Relaxed structures from a DFT study of the Σ3 (44-5)/(-2-27)[1-10] asymmetric tilt grain boundary in fcc Ir

They can include metastable forms and reference structures, such as a clean host or a free molecule. Learned potentials proposed many of the starting structures, and made any amorphous part.

One form of the boundary (Ir133), relaxed in r2SCAN:
133
Lattice="2.7188 0 0 0 20.5266 -0.0047 -1.3594 4.7118 34.3244" pbc="T T T"
Ir 2.039 11.437 0.106
Ir 0.68 13.777 0.327
Ir 2.039 16.117 0.577
Ir 0.68 18.461 0.861
Ir 2.039 0.27 1.149
Ir 0.68 2.607 1.438
Ir 2.039 4.954 1.729
Ir 0.68 7.292 1.975
Ir 2.039 9.629 2.159
Ir 0.68 11.966 2.382
Ir 2.039 14.313 2.62
Ir 0.68 16.669 2.863
Ir 2.039 19.009 3.17
Ir 0.68 0.814 3.459
Ir 2.039 3.142 3.73
Ir 0.68 5.478 4.04
Ir 2.039 7.811 4.278
Ir 0.68 10.137 4.437
Ir 2.039 12.517 4.645
Ir 0.68 14.897 4.883
Ir 2.039 17.219 5.147
Ir 0.68 19.53 5.488
Ir 2.039 1.324 5.759
Ir 0.68 3.662 6.054
Ir 2.039 5.998 6.362
Ir 0.68 8.347 6.609
Ir 2.039 10.702 6.663
Ir 0.68 13.12 6.87
Ir 2.039 15.441 7.154
Ir 0.68 17.728 7.497
Ir 2.039 20.031 7.814
Ir 0.68 1.792 8.085
Ir 2.039 4.079 8.322
Ir 2.039 7.264 8.749
Ir 0.68 11.424 8.803
Ir 2.039 13.72 9.135
Ir 0.68 15.912 9.555
Ir 2.039 18.182 9.773
Ir 2.039 9.578 9.951
Ir 0.68 5.305 10.134
Ir 2.039 21.349 10.209
Ir 2.039 12.065 11.041
Ir 0.68 7.667 11.132
Ir 2.039 3.282 11.216
Ir 0.68 19.408 11.584
Ir 2.039 14.803 11.674
Ir 0.68 10.153 12.2
Ir 2.039 5.744 12.441
Ir 0.68 21.851 12.503
Ir 2.039 17.326 12.646
Ir 0.68 12.848 13.125
Ir 2.039 8.239 13.465
Ir 0.68 3.774 13.595
Ir 2.039 19.858 13.854
Ir 0.68 15.355 13.971
Ir 2.039 10.811 14.405
Ir 0.68 6.297 14.726
Ir 2.039 22.346 14.86
Ir 0.68 17.839 15.01
Ir 2.039 13.348 15.377
Ir 0.68 8.827 15.724
Ir 2.039 4.307 15.89
Ir 0.68 20.38 16.136
Ir 2.039 15.855 16.309
Ir 0.68 11.354 16.681
Ir 2.039 6.858 17.018
Ir 0.68 22.879 17.158
Ir -0.68 18.373 17.308
Ir 0.68 13.877 17.645
Ir -0.68 9.375 18.017
Ir 0.68 4.85 18.189
Ir -0.68 20.924 18.435
Ir 0.68 16.403 18.601
Ir -0.68 11.883 18.949
Ir 0.68 7.391 19.315
Ir -0.68 2.884 19.466
Ir 0.68 18.934 19.599
Ir -0.68 14.42 19.921
Ir 0.68 9.875 20.354
Ir -0.68 5.373 20.472
Ir 0.68 21.457 20.73
Ir -0.68 16.992 20.86
Ir 0.68 12.383 21.2
Ir -0.68 7.905 21.68
Ir 0.68 3.379 21.823
Ir -0.68 19.486 21.884
Ir 0.68 15.078 22.126
Ir 0.68 5.823 22.741
Ir -0.68 10.428 22.651
Ir -0.68 21.949 23.11
Ir 0.68 17.563 23.194
Ir -0.68 13.165 23.285
Ir -0.68 3.881 24.117
Ir 0.68 19.926 24.191
Ir -0.68 15.653 24.374
Ir -0.68 7.048 24.553
Ir 0.68 9.318 24.771
Ir -0.68 11.511 25.19
Ir 0.68 13.807 25.523
Ir -0.68 17.967 25.577
Ir -0.68 21.152 26.003
Ir 0.68 23.439 26.24
Ir -0.68 5.199 26.511
Ir 0.68 7.503 26.829
Ir -0.68 9.79 27.172
Ir 0.68 12.111 27.456
Ir -0.68 14.528 27.663
Ir 0.68 16.884 27.717
Ir -0.68 19.233 27.964
Ir 0.68 21.568 28.272
Ir -0.68 23.907 28.567
Ir 0.68 5.701 28.837
Ir -0.68 8.012 29.178
Ir 0.68 10.334 29.443
Ir -0.68 12.714 29.681
Ir 0.68 15.093 29.888
Ir -0.68 17.42 30.048
Ir 0.68 19.753 30.286
Ir -0.68 22.088 30.595
Ir 0.68 24.417 30.866
Ir -0.68 6.221 31.156
Ir 0.68 8.561 31.463
Ir -0.68 10.918 31.705
Ir 0.68 13.265 31.944
Ir -0.68 15.602 32.167
Ir 0.68 17.938 32.35
Ir -0.68 20.277 32.597
Ir 0.68 22.623 32.888
Ir -0.68 24.96 33.176
Ir 0.68 6.77 33.464
Ir -0.68 9.114 33.748
Ir 0.68 11.453 33.999
Ir -0.68 13.793 34.219

One form of the boundary (Ir130), relaxed in r2SCAN:
130
Lattice="2.7188 0 0 0 20.5266 -0.0067 0 -3.3297 33.5746" pbc="T T T"
Ir 1.359 10.263 0
Ir 0 12.602 0.268
Ir 1.359 14.934 0.496
Ir 0 17.278 0.764
Ir 1.359 19.629 1.034
Ir 0 1.438 1.254
Ir 1.359 3.785 1.517
Ir 0 6.138 1.802
Ir 1.359 8.461 2.038
Ir 0 10.792 2.301
Ir 1.359 13.128 2.579
Ir 0 15.478 2.787
Ir 1.359 17.82 3.047
Ir 0 20.16 3.316
Ir 1.359 1.977 3.529
Ir 0 4.327 3.794
Ir 1.359 6.668 4.096
Ir 0 8.986 4.347
Ir 1.359 11.343 4.606
Ir 0 13.69 4.863
Ir 1.359 16.002 5.059
Ir 0 18.366 5.36
Ir 1.359 0.151 5.607
Ir 0 2.503 5.787
Ir 1.359 4.88 6.085
Ir 0 7.226 6.477
Ir 1.359 9.544 6.612
Ir 0 11.916 6.91
Ir 1.359 14.239 7.206
Ir 0 16.551 7.321
Ir 1.359 18.841 7.621
Ir 1.359 1.518 7.87
Ir 0 3.79 8.145
Ir 1.359 5.982 8.512
Ir 0 10.137 8.846
Ir 1.359 12.402 9.179
Ir 0 -0.213 9.303
Ir 1.359 15.877 9.464
Ir 0 7.747 9.687
Ir 0 2.293 10.179
Ir 1.359 18.341 10.409
Ir 0 13.974 10.787
Ir 0 4.983 10.87
Ir 1.359 9.613 11.068
Ir 1.359 0.408 11.509
Ir 0 16.447 11.724
Ir 1.359 12.041 11.997
Ir 0 7.55 12.219
Ir 1.359 3.048 12.339
Ir 0 18.964 12.722
Ir 1.359 14.528 13.07
Ir 1.359 5.536 13.288
Ir 0 10.082 13.302
Ir 0 1.05 13.713
Ir 1.359 17.032 14.037
Ir 0 12.557 14.315
Ir 1.359 8.054 14.487
Ir 0 3.561 14.658
Ir 1.359 -0.96 14.979
Ir 0 15.068 15.328
Ir 1.359 10.586 15.606
Ir 0 6.055 15.652
Ir 1.359 1.578 15.976
Ir 0 17.591 16.31
Ir 1.359 13.083 16.605
Ir 0 8.593 16.787
Ir 1.359 4.102 16.969
Ir 0 -0.405 17.263
Ir 1.359 15.608 17.597
Ir 0 11.131 17.921
Ir 1.359 6.6 17.967
Ir 0 2.118 18.245
Ir 1.359 18.146 18.595
Ir 0 13.625 18.915
Ir 1.359 9.132 19.086
Ir 0 4.629 19.258
Ir 1.359 0.154 19.537
Ir 0 16.136 19.861
Ir 0 7.104 20.271
Ir 1.359 11.65 20.286
Ir 1.359 2.658 20.504
Ir 0 -1.778 20.851
Ir 1.359 14.138 21.234
Ir 0 9.636 21.354
Ir 1.359 5.145 21.577
Ir 0 0.739 21.85
Ir 1.359 16.778 22.065
Ir 1.359 7.573 22.505
Ir 0 12.203 22.703
Ir 0 3.212 22.787
Ir 1.359 -1.155 23.164
Ir 0 14.893 23.394
Ir 0 9.438 23.886
Ir 1.359 1.309 24.109
Ir 0 17.399 24.27
Ir 1.359 4.784 24.394
Ir 0 7.049 24.727
Ir 1.359 11.204 25.062
Ir 0 13.396 25.428
Ir 1.359 15.668 25.704
Ir 1.359 -1.655 25.953
Ir 0 0.635 26.253
Ir 1.359 2.947 26.367
Ir 0 5.27 26.663
Ir 1.359 7.642 26.961
Ir 0 9.96 27.096
Ir 1.359 12.306 27.489
Ir 0 14.683 27.786
Ir 1.359 17.035 27.967
Ir 0 -1.18 28.214
Ir 1.359 1.184 28.515
Ir 0 3.496 28.711
Ir 1.359 5.843 28.968
Ir 0 8.2 29.226
Ir 1.359 10.518 29.477
Ir 0 12.859 29.779
Ir 1.359 15.209 30.045
Ir 0 -2.974 30.257
Ir 1.359 -0.634 30.527
Ir 0 1.708 30.787
Ir 1.359 4.058 30.994
Ir 0 6.394 31.272
Ir 1.359 8.725 31.535
Ir 0 11.048 31.771
Ir 1.359 13.401 32.057
Ir 0 15.748 32.319
Ir 1.359 -2.443 32.539
Ir 0 -0.092 32.81
Ir 1.359 2.252 33.078
Ir 0 4.584 33.305

One form of the boundary (Ir132), relaxed in r2SCAN:
132
Lattice="2.7188 0 0 0 20.5266 -0.0059 0 -5.5132 34.0786" pbc="T T T"
Ir 0 10.263 0
Ir 1.359 12.595 0.234
Ir 0 14.937 0.489
Ir 1.359 17.281 0.752
Ir 0 19.621 1.001
Ir 1.359 1.446 1.277
Ir 0 3.795 1.562
Ir 1.359 6.121 1.8
Ir 0 8.457 2.056
Ir 1.359 10.793 2.322
Ir 0 13.141 2.521
Ir 1.359 15.477 2.771
Ir 0 17.816 3.044
Ir 1.359 -0.369 3.277
Ir 0 1.982 3.551
Ir 1.359 4.329 3.858
Ir 0 6.65 4.106
Ir 1.359 9.008 4.353
Ir 0 11.356 4.599
Ir 1.359 13.668 4.797
Ir 0 16.023 5.091
Ir 1.359 18.331 5.335
Ir 0 0.156 5.538
Ir 1.359 2.537 5.839
Ir 0 4.887 6.24
Ir 1.359 7.207 6.367
Ir 0 9.588 6.65
Ir 1.359 11.91 6.938
Ir 0 14.218 7.065
Ir 1.359 16.508 7.357
Ir 1.359 -0.842 7.611
Ir 0 1.429 7.891
Ir 1.359 3.618 8.274
Ir 0 7.821 8.59
Ir 1.359 10.083 8.917
Ir 0 17.963 9.053
Ir 1.359 13.541 9.21
Ir 0 5.42 9.395
Ir 0 -0.058 9.928
Ir 1.359 15.998 10.166
Ir 0 11.641 10.538
Ir 0 2.635 10.62
Ir 1.359 7.263 10.796
Ir 1.359 18.587 11.259
Ir 0 14.105 11.475
Ir 1.359 9.695 11.727
Ir 0 5.188 11.932
Ir 1.359 0.692 12.094
Ir 0 16.62 12.48
Ir 1.359 12.188 12.822
Ir 1.359 3.184 13.028
Ir 0 7.733 13.019
Ir 0 -1.304 13.472
Ir 1.359 14.688 13.792
Ir 0 10.212 14.052
Ir 1.359 5.693 14.201
Ir 0 1.211 14.401
Ir 1.359 17.219 14.734
Ir 0 12.727 15.086
Ir 1.359 8.23 15.305
Ir 0 3.703 15.409
Ir 1.359 -0.779 15.744
Ir 0 15.246 16.061
Ir 1.359 10.746 16.344
Ir 0 6.233 16.485
Ir 1.359 1.739 16.702
Ir 0 17.765 17.033
Ir 1.359 13.264 17.375
Ir 0 8.77 17.592
Ir 1.359 4.257 17.733
Ir 0 -0.242 18.016
Ir 1.359 15.783 18.333
Ir 0 11.301 18.668
Ir 1.359 6.773 18.772
Ir 0 2.276 18.991
Ir 1.359 -2.215 19.343
Ir 0 13.793 19.676
Ir 1.359 9.31 19.876
Ir 0 4.791 20.025
Ir 1.359 0.316 20.285
Ir 0 16.307 20.605
Ir 1.359 11.82 21.049
Ir 0 7.27 21.058
Ir 1.359 2.816 21.255
Ir 0 -1.617 21.597
Ir 1.359 14.312 21.983
Ir 0 9.816 22.145
Ir 1.359 5.309 22.35
Ir 0 0.898 22.602
Ir 1.359 -3.583 22.818
Ir 1.359 7.74 23.281
Ir 0 3.362 23.539
Ir 0 12.368 23.457
Ir 1.359 -0.994 23.911
Ir 0 15.062 24.149
Ir 0 9.584 24.682
Ir 1.359 1.462 24.867
Ir 0 -2.959 25.024
Ir 1.359 4.921 25.16
Ir 0 7.183 25.487
Ir 1.359 11.386 25.803
Ir 0 13.575 26.186
Ir 1.359 15.846 26.466
Ir 1.359 -1.504 26.72
Ir 0 0.785 27.012
Ir 1.359 3.094 27.139
Ir 0 5.416 27.427
Ir 1.359 7.796 27.71
Ir 0 10.116 27.837
Ir 1.359 12.466 28.238
Ir 0 14.847 28.539
Ir 1.359 -3.328 28.742
Ir 0 -1.02 28.986
Ir 1.359 1.336 29.28
Ir 0 3.647 29.478
Ir 1.359 5.996 29.724
Ir 0 8.354 29.971
Ir 1.359 10.675 30.219
Ir 0 13.021 30.526
Ir 1.359 15.372 30.8
Ir 0 -2.812 31.033
Ir 1.359 -0.474 31.306
Ir 0 1.863 31.556
Ir 1.359 4.211 31.755
Ir 0 6.547 32.021
Ir 1.359 8.882 32.277
Ir 0 11.209 32.515
Ir 1.359 13.557 32.8
Ir 0 -4.618 33.076
Ir 1.359 -2.277 33.325
Ir 0 0.067 33.588
Ir 1.359 2.408 33.843

One form of the boundary (Ir131), relaxed in r2SCAN:
131
Lattice="2.7188 0 0 0 20.5266 -0.0049 -1.3594 -3.4355 33.8948" pbc="T T T"
Ir 2.039 11.437 0.141
Ir 0.68 13.78 0.398
Ir 2.039 16.117 0.644
Ir 0.68 18.454 0.907
Ir 2.039 0.267 1.141
Ir 0.68 2.608 1.382
Ir 2.039 4.95 1.656
Ir 0.68 7.29 1.889
Ir 2.039 9.641 2.158
Ir 0.68 11.986 2.432
Ir 2.039 14.315 2.698
Ir 0.68 16.651 2.954
Ir 2.039 18.997 3.197
Ir 0.68 0.798 3.437
Ir 2.039 3.128 3.671
Ir 0.68 5.482 3.946
Ir 2.039 7.822 4.161
Ir 0.68 10.175 4.444
Ir 2.039 12.515 4.727
Ir 0.68 14.851 4.988
Ir 2.039 17.191 5.236
Ir 0.68 19.524 5.493
Ir 2.039 1.33 5.709
Ir 0.68 3.689 5.964
Ir 2.039 6.011 6.248
Ir 0.68 8.387 6.42
Ir 2.039 10.758 6.751
Ir 0.68 13.048 7.074
Ir 2.039 15.394 7.276
Ir 0.68 17.758 7.525
Ir 2.039 -0.484 7.842
Ir 0.68 1.833 7.985
Ir 2.039 4.097 8.194
Ir 2.039 7.467 8.48
Ir 0.68 9.809 8.862
Ir 2.039 12.034 9.327
Ir 0.68 14.385 9.38
Ir 2.039 16.829 9.642
Ir 0.68 5.598 9.801
Ir 2.039 0.912 10.11
Ir 0.68 19.079 10.088
Ir 0.68 8.049 10.722
Ir 2.039 3.544 10.873
Ir 0.68 10.798 11.387
Ir 2.039 15.109 11.505
Ir 2.039 6.156 12.017
Ir 0.68 1.657 12.216
Ir 2.039 17.843 12.18
Ir 0.68 13.189 12.588
Ir 2.039 8.754 12.878
Ir 0.68 4.162 13.195
Ir 2.039 -0.298 13.394
Ir 0.68 15.817 13.643
Ir 2.039 11.214 13.786
Ir 0.68 6.741 14.216
Ir 2.039 2.216 14.489
Ir 0.68 18.269 14.594
Ir 2.039 13.778 14.853
Ir 0.68 9.262 15.154
Ir 2.039 4.76 15.478
Ir 0.68 0.236 15.676
Ir 2.039 16.316 15.95
Ir 0.68 11.782 16.108
Ir 2.039 7.284 16.479
Ir 0.68 2.79 16.778
Ir -0.68 18.805 16.942
Ir 0.68 14.293 17.116
Ir -0.68 9.799 17.414
Ir 0.68 5.301 17.786
Ir -0.68 0.767 17.944
Ir 0.68 16.847 18.218
Ir -0.68 12.323 18.416
Ir 0.68 7.821 18.74
Ir -0.68 3.305 19.041
Ir 0.68 -1.186 19.299
Ir -0.68 14.867 19.405
Ir 0.68 10.342 19.678
Ir -0.68 5.869 20.107
Ir 0.68 1.266 20.251
Ir -0.68 17.381 20.499
Ir 0.68 12.921 20.699
Ir -0.68 8.329 21.016
Ir 0.68 3.894 21.306
Ir -0.68 -0.76 21.714
Ir 0.68 15.426 21.678
Ir -0.68 10.927 21.877
Ir -0.68 1.974 22.389
Ir 0.68 6.285 22.507
Ir -0.68 13.539 23.021
Ir 0.68 9.034 23.172
Ir 0.68 -1.996 23.805
Ir -0.68 16.171 23.784
Ir 0.68 11.485 24.093
Ir -0.68 0.254 24.252
Ir 0.68 2.698 24.514
Ir -0.68 5.049 24.567
Ir 0.68 7.274 25.032
Ir -0.68 9.616 25.414
Ir -0.68 12.986 25.7
Ir 0.68 15.25 25.909
Ir -0.68 17.567 26.052
Ir 0.68 -0.675 26.369
Ir -0.68 1.689 26.618
Ir 0.68 4.035 26.82
Ir -0.68 6.325 27.142
Ir 0.68 8.696 27.474
Ir -0.68 11.072 27.646
Ir 0.68 13.394 27.93
Ir -0.68 15.753 28.184
Ir 0.68 -2.441 28.401
Ir -0.68 -0.108 28.658
Ir 0.68 2.232 28.906
Ir -0.68 4.568 29.167
Ir 0.68 6.908 29.45
Ir -0.68 9.261 29.733
Ir 0.68 11.601 29.948
Ir -0.68 13.955 30.222
Ir 0.68 16.285 30.457
Ir -0.68 -1.914 30.697
Ir 0.68 0.432 30.94
Ir -0.68 2.768 31.196
Ir 0.68 5.097 31.462
Ir -0.68 7.442 31.736
Ir 0.68 9.793 32.005
Ir -0.68 12.133 32.237
Ir 0.68 14.475 32.511
Ir -0.68 16.816 32.753
Ir 0.68 -1.371 32.986
Ir -0.68 0.966 33.25
Ir 0.68 3.303 33.496
Ir -0.68 5.646 33.753

One form of the boundary (Ir130), relaxed in r2SCAN:
130
Lattice="2.7188 0 0 0 20.5266 -0.0117 0 8.6006 33.832" pbc="T T T"
Ir 1.359 0 0
Ir 0 2.323 0.328
Ir 1.359 4.651 0.52
Ir 0 7.012 0.792
Ir 1.359 9.37 1.066
Ir 0 11.71 1.226
Ir 1.359 14.057 1.484
Ir 0 16.394 1.757
Ir 1.359 18.709 1.981
Ir 0 21.047 2.313
Ir 1.359 2.86 2.638
Ir 0 5.205 2.807
Ir 1.359 7.559 3.074
Ir 0 9.921 3.347
Ir 1.359 12.248 3.495
Ir 0 14.63 3.802
Ir 1.359 16.936 4.039
Ir 0 19.217 4.251
Ir 1.359 21.537 4.663
Ir 0 3.376 4.942
Ir 1.359 5.723 5.058
Ir 0 8.137 5.373
Ir 1.359 10.499 5.675
Ir 0 12.865 5.715
Ir 1.359 15.214 6.068
Ir 1.359 19.213 6.505
Ir 0 22.053 6.933
Ir 1.359 3.852 7.297
Ir 0 6.279 7.268
Ir 0 17.11 7.457
Ir 1.359 8.616 7.609
Ir 1.359 12.309 7.838
Ir 1.359 14.958 8.693
Ir 0 19.991 8.674
Ir 0 10.371 9.07
Ir 1.359 22.349 9.204
Ir 1.359 5.733 9.388
Ir 1.359 17.577 9.744
Ir 0 12.977 10.009
Ir 1.359 8.34 10.264
Ir 0 3.767 10.556
Ir 1.359 20.005 10.913
Ir 0 15.523 10.975
Ir 1.359 10.967 11.325
Ir 0 6.401 11.566
Ir 1.359 22.439 11.899
Ir 0 18.001 12.071
Ir 1.359 13.52 12.302
Ir 0 8.954 12.542
Ir 1.359 4.441 12.855
Ir 0 20.491 13.166
Ir 1.359 16.014 13.313
Ir 0 11.521 13.583
Ir 1.359 6.988 13.855
Ir 0 23.002 14.156
Ir 1.359 18.502 14.402
Ir 0 14.029 14.613
Ir 1.359 9.519 14.835
Ir 0 5.007 15.124
Ir 1.359 21.025 15.45
Ir 0 16.528 15.641
Ir 1.359 12.046 15.885
Ir 0 7.537 16.119
Ir 1.359 23.552 16.425
Ir 0 19.042 16.699
Ir 1.359 14.554 16.918
Ir 0 10.066 17.138
Ir 1.359 5.556 17.412
Ir 0 21.571 17.718
Ir 1.359 17.061 17.952
Ir 0 12.579 18.196
Ir 1.359 8.083 18.387
Ir 0 24.101 18.713
Ir 1.359 19.588 19.001
Ir 0 15.079 19.224
Ir 1.359 10.606 19.435
Ir 0 6.106 19.681
Ir 1.359 22.12 19.982
Ir 0 17.587 20.254
Ir 1.359 13.094 20.524
Ir 0 8.617 20.671
Ir 1.359 24.667 20.981
Ir 0 20.154 21.295
Ir 1.359 15.588 21.535
Ir 0 11.107 21.766
Ir 1.359 6.669 21.938
Ir 0 22.707 22.271
Ir 1.359 18.14 22.512
Ir 1.359 9.103 22.923
Ir 0 13.585 22.862
Ir 0 25.341 23.28
Ir 1.359 20.768 23.573
Ir 0 16.131 23.828
Ir 1.359 11.531 24.093
Ir 1.359 23.375 24.449
Ir 1.359 6.759 24.633
Ir 0 18.736 24.767
Ir 1.359 14.15 25.144
Ir 0 9.116 25.163
Ir 1.359 16.799 25.999
Ir 1.359 20.492 26.228
Ir 0 11.998 26.38
Ir 1.359 25.255 26.54
Ir 0 22.829 26.569
Ir 0 7.055 26.904
Ir 1.359 9.895 27.332
Ir 1.359 13.894 27.768
Ir 0 16.243 28.122
Ir 1.359 18.609 28.162
Ir 0 20.971 28.464
Ir 1.359 23.385 28.779
Ir 0 25.732 28.895
Ir 1.359 7.571 29.174
Ir 0 9.89 29.586
Ir 1.359 12.172 29.798
Ir 0 14.478 30.035
Ir 1.359 16.86 30.342
Ir 0 19.187 30.49
Ir 1.359 21.549 30.763
Ir 0 23.903 31.03
Ir 1.359 26.248 31.199
Ir 0 8.061 31.524
Ir 1.359 10.399 31.856
Ir 0 12.714 32.08
Ir 1.359 15.051 32.353
Ir 0 17.398 32.611
Ir 1.359 19.738 32.771
Ir 0 22.096 33.045
Ir 1.359 24.457 33.317
Ir 0 26.785 33.509
